Relaxed structures: CdAt2

One point defect at a time was put into a sheet of CdAt2: Cd vacancy; At-on-Cd antisite; At vacancy. The perfect cell has 36 atoms. Its lattice was held, and the atoms relaxed.

A sheet of CdAt2, relaxed in r2SCAN (VASP):
36
Lattice="0 15.218 0 -13.1792 -7.609 0 0 0 16.6" pbc="T T F"
At -10.983 -6.341 6.512
At -8.786 -2.536 6.512
At -4.393 -2.536 6.512
At -10.983 1.268 6.512
At -6.59 1.268 6.512
At -2.197 1.268 6.512
At -8.786 5.073 6.512
At -4.393 5.073 6.512
At 0 5.073 6.512
At -6.59 8.877 6.512
At -2.197 8.877 6.512
At 0 12.682 6.512
Cd -10.983 -3.804 8.3
Cd -6.59 -3.805 8.3
Cd -8.786 0 8.3
Cd -4.393 0 8.3
Cd 0 0 8.3
Cd -10.983 3.805 8.3
Cd -6.59 3.805 8.3
Cd -2.197 3.804 8.3
Cd -8.786 7.609 8.3
Cd -4.393 7.609 8.3
Cd 0 7.609 8.3
Cd -2.197 11.414 8.3
At -8.786 -5.073 10.088
At -10.983 -1.268 10.088
At -6.59 -1.268 10.088
At -2.197 -1.268 10.088
At -8.786 2.536 10.088
At -4.393 2.536 10.088
At 0 2.536 10.088
At -10.983 6.341 10.088
At -6.59 6.341 10.088
At -2.197 6.341 10.088
At -4.393 10.145 10.088
At 0 10.145 10.088

A sheet of CdAt2, relaxed in PBEsol (VASP):
36
Lattice="0 14.9579 0 -12.954 -7.479 0 0 0 16.6" pbc="T T F"
At -10.795 -6.232 6.524
At -8.636 -2.493 6.524
At -4.318 -2.493 6.524
At -10.795 1.246 6.524
At -6.477 1.246 6.524
At -2.159 1.246 6.524
At -8.636 4.986 6.524
At -4.318 4.986 6.524
At 0 4.986 6.524
At -6.477 8.725 6.524
At -2.159 8.725 6.524
At 0 12.465 6.524
Cd -10.795 -3.739 8.3
Cd -6.477 -3.739 8.3
Cd -8.636 0 8.3
Cd -4.318 0 8.3
Cd 0 0 8.3
Cd -10.795 3.739 8.3
Cd -6.477 3.739 8.3
Cd -2.159 3.739 8.3
Cd -8.636 7.479 8.3
Cd -4.318 7.479 8.3
Cd 0 7.479 8.3
Cd -2.159 11.218 8.3
At -8.636 -4.986 10.076
At -10.795 -1.246 10.076
At -6.477 -1.246 10.076
At -2.159 -1.246 10.076
At -8.636 2.493 10.076
At -4.318 2.493 10.076
At 0 2.493 10.076
At -10.795 6.232 10.076
At -6.477 6.232 10.076
At -2.159 6.232 10.076
At -4.318 9.972 10.076
At 0 9.972 10.076

A neutral Cd vacancy in a sheet of CdAt2, 36-atom cell, spin-polarized, relaxed in r2SCAN (VASP):
35
Lattice="0 15.218 0 -13.1792 -7.609 0 0 0 16.6" pbc="T T F"
At -10.945 -6.319 6.478
At -8.811 -2.543 6.518
At -4.417 -2.55 6.501
At -6.572 1.25 6.518
At -10.976 1.293 6.518
At -2.234 1.29 6.478
At -8.763 5.059 6.501
At -4.368 5.066 6.518
At 0 5.1 6.501
At -6.608 8.859 6.518
At -2.203 8.902 6.518
At 0 12.638 6.478
Cd -11.033 -3.891 8.3
Cd -6.59 -3.805 8.3
Cd -8.786 0 8.3
Cd -4.293 0 8.3
Cd -2.146 3.718 8.3
Cd -6.59 3.805 8.3
Cd -11.033 3.891 8.3
Cd -8.886 7.609 8.3
Cd -4.393 7.609 8.3
Cd 0 7.609 8.3
Cd -2.146 11.5 8.3
At -8.763 -5.059 10.099
At -10.976 -1.293 10.082
At -2.234 -1.29 10.122
At -6.572 -1.25 10.082
At -8.811 2.543 10.082
At -4.417 2.55 10.099
At 0 2.58 10.122
At -10.945 6.319 10.122
At -2.203 6.316 10.082
At -6.608 6.359 10.082
At 0 10.118 10.099
At -4.368 10.152 10.082

A neutral Cd vacancy in a sheet of CdAt2, 36-atom cell, spin-polarized, relaxed in PBEsol (VASP) (doubtful):
35
Lattice="0 14.9579 0 -12.954 -7.479 0 0 0 16.6" pbc="T T F"
At -10.767 -6.217 6.48
At -8.668 -2.505 6.537
At -4.345 -2.509 6.505
At -6.451 1.225 6.537
At -10.79 1.28 6.537
At -2.187 1.262 6.48
At -8.609 4.97 6.505
At -4.286 4.974 6.537
At 0 5.017 6.505
At -6.503 8.704 6.537
At -2.164 8.759 6.537
At 0 12.433 6.48
Cd -10.857 -3.848 8.3
Cd -6.477 -3.739 8.3
Cd -8.636 0 8.3
Cd -4.193 0 8.3
Cd -2.096 3.631 8.3
Cd -6.477 3.739 8.3
Cd -10.857 3.848 8.3
Cd -8.761 7.479 8.3
Cd -4.318 7.479 8.3
Cd 0 7.479 8.3
Cd -2.096 11.327 8.3
At -8.609 -4.97 10.095
At -10.79 -1.28 10.063
At -2.187 -1.262 10.12
At -6.451 -1.225 10.063
At -8.668 2.505 10.063
At -4.345 2.509 10.095
At 0 2.525 10.12
At -10.767 6.217 10.12
At -2.164 6.199 10.063
At -6.503 6.254 10.063
At 0 9.941 10.095
At -4.286 9.984 10.063

A neutral At-on-Cd antisite in a sheet of CdAt2, 36-atom cell, spin-polarized, relaxed in r2SCAN (VASP):
36
Lattice="0 15.218 0 -13.1792 -7.609 0 0 0 16.6" pbc="T T F"
At -10.71 -6.183 6.375
At -2.469 1.426 6.375
At 0 12.367 6.375
At -8.754 -2.508 6.502
At -4.384 -2.531 6.511
At -10.974 1.226 6.502
At -6.63 1.282 6.502
At -8.795 5.078 6.511
At -4.425 5.101 6.502
At 0 5.063 6.511
At -2.205 8.835 6.502
At -6.549 8.891 6.502
Cd -10.959 -3.764 8.3
Cd -6.59 -3.805 8.3
Cd -8.786 0 8.3
Cd -4.439 0 8.3
At 0 0 8.3
Cd -10.959 3.764 8.3
Cd -6.59 3.805 8.3
Cd -2.22 3.845 8.3
Cd -8.74 7.609 8.3
Cd -4.393 7.609 8.3
Cd 0 7.609 8.3
Cd -2.22 11.373 8.3
At -8.795 -5.078 10.089
At -6.63 -1.282 10.098
At -10.974 -1.226 10.098
At -8.754 2.508 10.098
At -4.384 2.531 10.089
At -6.549 6.327 10.098
At -2.205 6.383 10.098
At -4.425 10.117 10.098
At 0 10.155 10.089
At -2.469 -1.426 10.225
At 0 2.851 10.225
At -10.71 6.183 10.225

A neutral At-on-Cd antisite in a sheet of CdAt2, 36-atom cell, spin-polarized, relaxed in PBEsol (VASP):
36
Lattice="0 14.9579 0 -12.954 -7.479 0 0 0 16.6" pbc="T T F"
At -10.506 -6.065 6.396
At -2.448 1.414 6.396
At 0 12.131 6.396
At -8.605 -2.465 6.51
At -4.314 -2.491 6.522
At -10.786 1.206 6.51
At -6.517 1.26 6.51
At -8.64 4.988 6.522
At -4.349 5.014 6.51
At 0 4.981 6.522
At -6.437 8.739 6.51
At -2.168 8.685 6.51
Cd -10.77 -3.697 8.3
Cd -6.477 -3.739 8.3
Cd -8.636 0 8.3
Cd -4.367 0 8.3
At 0 0 8.3
Cd -10.77 3.697 8.3
Cd -6.477 3.739 8.3
Cd -2.184 3.782 8.3
Cd -8.587 7.479 8.3
Cd -4.318 7.479 8.3
Cd 0 7.479 8.3
Cd -2.184 11.176 8.3
At -8.64 -4.988 10.078
At -6.517 -1.26 10.09
At -10.786 -1.206 10.09
At -8.605 2.465 10.09
At -4.314 2.491 10.078
At -6.437 6.219 10.09
At -2.168 6.273 10.09
At -4.349 9.944 10.09
At 0 9.977 10.078
At -2.448 -1.414 10.204
At 0 2.827 10.204
At -10.506 6.065 10.204

A neutral At vacancy in a sheet of CdAt2, 36-atom cell, relaxed in r2SCAN (VASP):
35
Lattice="0 15.218 0 -13.1792 -7.609 0 0 0 16.6" pbc="T T F"
At -13.104 -2.558 6.505
At -8.861 -2.558 6.505
At -4.374 -2.526 6.488
At -10.983 1.247 6.488
At -2.14 1.214 6.505
At -6.59 1.268 6.452
At -8.768 5.149 6.505
At -4.412 5.083 6.488
At -6.646 8.823 6.505
At -2.197 8.877 6.452
At -0.019 12.758 6.505
Cd -6.592 -3.806 8.26
Cd -8.774 0.042 8.274
Cd -4.436 -0.01 8.274
Cd -10.983 3.807 8.26
Cd -6.559 3.773 8.274
Cd -2.194 3.803 8.26
Cd -4.35 7.599 8.274
Cd -0.012 7.651 8.274
Cd -2.227 11.382 8.274
Cd -10.983 -3.486 8.495
Cd -0.276 -0.159 8.495
Cd -8.511 7.45 8.495
At -13.099 -5.119 9.988
At -8.866 -5.119 9.988
At -10.983 6.433 9.988
At -6.643 -1.259 10.062
At -4.374 2.485 10.062
At -8.751 2.578 10.062
At -2.143 6.35 10.062
At -4.412 10.094 10.062
At -0.035 10.187 10.062
At -2.356 -1.36 10.222
At -10.983 -1.084 10.222
At -6.43 6.249 10.222

A neutral At vacancy in a sheet of CdAt2, 36-atom cell, relaxed in PBEsol (VASP):
35
Lattice="0 14.9579 0 -12.954 -7.479 0 0 0 16.6" pbc="T T F"
At -12.88 -2.513 6.52
At -8.71 -2.513 6.52
At -4.297 -2.481 6.499
At -10.795 1.223 6.499
At -6.477 1.246 6.465
At -2.105 1.192 6.52
At -4.339 4.998 6.499
At -8.616 5.06 6.52
At -6.531 8.671 6.52
At -2.159 8.725 6.465
At -0.02 12.539 6.52
Cd -6.474 -3.738 8.263
Cd -8.624 0.039 8.274
Cd -4.357 -0.009 8.274
Cd -10.795 3.736 8.263
Cd -6.45 3.71 8.274
Cd -2.162 3.741 8.263
Cd -4.279 7.47 8.274
Cd -0.012 7.517 8.274
Cd -2.186 11.189 8.274
Cd -10.795 -3.426 8.491
Cd -0.271 -0.157 8.491
Cd -8.365 7.322 8.491
At -12.877 -5.03 9.973
At -8.713 -5.03 9.973
At -10.795 6.321 9.973
At -6.525 -1.234 10.052
At -4.305 2.445 10.052
At -8.601 2.528 10.052
At -2.111 6.245 10.052
At -4.331 9.924 10.052
At -0.035 10.007 10.052
At -2.326 -1.343 10.207
At -10.795 -1.053 10.207
At -6.31 6.136 10.207
